Relaxed surfaces of GaAlSn4Rb2 (P21)

Miller indices refer to the conventional cell with roughly a = 11.4 Å, b = 6.5 Å, c = 6.6 Å, beta = 89.8°. A slab's termination, or an adsorbate's site, needn't be the most stable one. Unless it was free, the lattice is the bulk crystal's, which may come from another functional.

A (100) slab (2 Al, 2 Ga, 4 Rb and 8 Sn atoms), relaxed in r2SCAN:
16
Lattice="6.5025 0 0 0 6.6074 0 0 0 26.3555" pbc="T T F"
Rb 3.884 2.544 7.921
Sn 5.498 5.612 9.008
Sn 0.918 0.933 9.48
Al 0.214 3.439 10.246
Ga 3.301 0.014 10.387
Sn 4.589 2.338 11.653
Sn 2.318 4.344 11.755
Rb 5.328 5.626 12.881
Rb 2.077 1.06 13.475
Sn 5.57 2.343 14.6
Sn 1.338 4.348 14.703
Ga 0.05 0.065 15.968
Al 3.466 3.248 16.109
Sn 4.17 5.754 16.875
Sn 2.246 1.074 17.347
Rb 0.633 4.143 18.435

A (100) slab (2 Al, 2 Ga, 4 Rb and 8 Sn atoms), relaxed in r2SCAN:
16
Lattice="6.5025 0 0 0 6.6074 0 0 0 26.5176" pbc="T T F"
Rb 2.605 0.694 7.997
Sn 0.95 4.319 9.115
Sn 5.572 2.347 9.523
Ga 6.316 6.506 10.338
Al 3.2 3.347 10.438
Sn 1.923 1.023 11.729
Sn 4.208 5.627 11.829
Rb 1.172 4.368 12.952
Rb 4.423 2.279 13.565
Sn 0.957 1.02 14.688
Sn 5.174 5.624 14.789
Al 6.452 3.3 16.08
Ga 3.065 0.141 16.18
Sn 2.321 4.3 16.994
Sn 4.201 2.328 17.402
Rb 5.856 5.953 18.52

A (101) slab (4 Al, 4 Ga, 8 Rb and 16 Sn atoms), relaxed in r2SCAN with the first 12 atoms held:
32
Lattice="6.5025 0 0 0 13.1698 0 0 0 26.0764" pbc="T T F"
Al 3.37 2.409 11.618
Ga 3.161 9.013 11.663
Sn 1.2 4.124 11.78
Sn 1.079 10.791 11.758
Rb 5.273 6.437 11.973
Rb 4.421 12.254 12.399
Rb 1.17 0.927 13.677
Rb 2.022 6.743 14.104
Sn 4.331 2.39 14.319
Sn 4.451 9.057 14.296
Ga 6.413 4.167 14.413
Al 0.119 10.772 14.459
Rb 2.022 3.002 7.869
Rb 2.023 9.806 7.947
Sn 4.327 5.588 8.414
Sn 4.382 12.242 8.498
Al 6.219 7.391 9.081
Ga 6.136 0.813 9.373
Sn 5.332 9.836 10.026
Sn 5.43 3.322 10.05
Sn 2.099 0.092 10.239
Sn 2.155 6.639 10.269
Sn 5.407 6.541 15.807
Sn 5.35 13.089 15.838
Sn 2.179 9.858 16.026
Sn 2.081 3.344 16.05
Ga 2.885 12.367 16.703
Al 2.968 5.789 16.995
Sn 1.131 0.938 17.579
Sn 1.076 7.593 17.662
Rb 5.275 3.375 18.129
Rb 5.273 10.179 18.208

A (10-1) slab (4 Al, 4 Ga, 8 Rb and 16 Sn atoms), relaxed in r2SCAN with the first 12 atoms held:
32
Lattice="6.5025 0 0 0 13.2094 0 0 0 25.9933" pbc="T T F"
Al 0.119 0.851 11.621
Ga 6.413 7.485 11.581
Sn 2.195 12.277 11.737
Sn 2.066 5.772 11.754
Rb 4.421 3.375 11.88
Rb 5.273 10.732 12.333
Rb 2.022 9.037 13.66
Rb 1.17 3.185 14.114
Sn 5.317 0.788 14.239
Sn 5.446 7.492 14.256
Al 3.37 5.709 14.373
Ga 3.161 12.284 14.413
Rb 1.311 0.085 7.853
Rb 1.202 6.821 7.905
Sn 5.4 4.245 8.385
Sn 5.429 10.86 8.437
Ga 3.523 2.457 9.057
Al 3.661 9.08 9.315
Sn 4.441 0.017 9.995
Sn 4.363 6.551 10.02
Sn 1.094 3.246 10.245
Sn 1.171 9.809 10.19
Sn 4.346 3.314 15.749
Sn 4.422 9.961 15.804
Sn 1.112 0.009 15.973
Sn 1.19 6.542 15.999
Al 0.409 10.689 16.679
Ga 0.272 4.103 16.937
Sn 2.149 2.315 17.608
Sn 2.178 8.909 17.556
Rb 4.563 6.475 18.141
Rb 4.453 12.949 18.089

A (301) slab (8 Al, 8 Ga, 16 Rb and 32 Sn atoms), relaxed in r2SCAN with the first 32 atoms held:
64
Lattice="6.5025 0 0 0 22.84 0 0 0 27.6367" pbc="T T F"
Ga 6.413 4.316 11.27
Sn 5.446 6.992 11.252
Rb 5.273 10.779 11.322
Al 0.119 15.776 11.299
Sn 5.317 18.396 11.352
Sn 4.451 14.211 12.019
Sn 4.331 2.731 12.079
Rb 4.421 21.749 12.076
Rb 1.17 1.143 12.258
Sn 1.2 8.681 12.316
Sn 1.079 20.161 12.255
Sn 2.066 4.496 12.983
Al 3.37 7.116 13.035
Rb 2.022 12.113 13.012
Sn 2.195 15.9 13.082
Ga 3.161 18.576 13.065
Ga 6.413 10.039 14.572
Sn 5.446 12.715 14.555
Rb 5.273 16.502 14.624
Al 0.119 21.499 14.601
Sn 5.317 1.279 14.654
Sn 4.451 19.934 15.321
Rb 4.421 4.632 15.379
Sn 4.331 8.454 15.382
Sn 1.079 3.044 15.557
Rb 1.17 6.866 15.56
Sn 1.2 14.404 15.618
Sn 2.066 10.219 16.285
Al 3.37 12.839 16.338
Rb 2.022 17.836 16.315
Ga 3.161 1.459 16.367
Sn 2.195 21.623 16.384
Sn 5.307 12.603 7.948
Rb 4.358 4.534 8.191
Rb 0.976 18.209 8.229
Al 6.334 10.16 8.336
Rb 1.187 6.767 8.463
Sn 5.619 1.176 8.704
Sn 4.407 8.267 8.744
Rb 4.022 15.906 8.692
Sn 4.265 19.61 8.814
Ga 6.174 21.442 8.755
Sn 1.114 3.082 9.05
Sn 0.79 14.013 9.329
Al 3.147 1.332 9.654
Sn 2.236 10.07 9.742
Ga 3.155 12.755 9.697
Sn 2.148 21.472 9.66
Ga 6.406 15.86 17.939
Sn 5.487 18.545 17.895
Al 6.398 4.443 17.983
Sn 5.399 7.143 17.976
Sn 4.041 14.602 18.308
Sn 4.365 2.693 18.587
Sn 1.014 9.005 18.823
Sn 2.368 4.599 18.933
Ga 2.922 7.173 18.881
Rb 0.771 12.709 18.944
Sn 1.156 20.348 18.893
Rb 4.439 21.848 19.173
Al 3.082 18.455 19.3
Rb 1.106 1.241 19.446
Rb 4.227 10.406 19.408
Sn 2.056 16.012 19.689
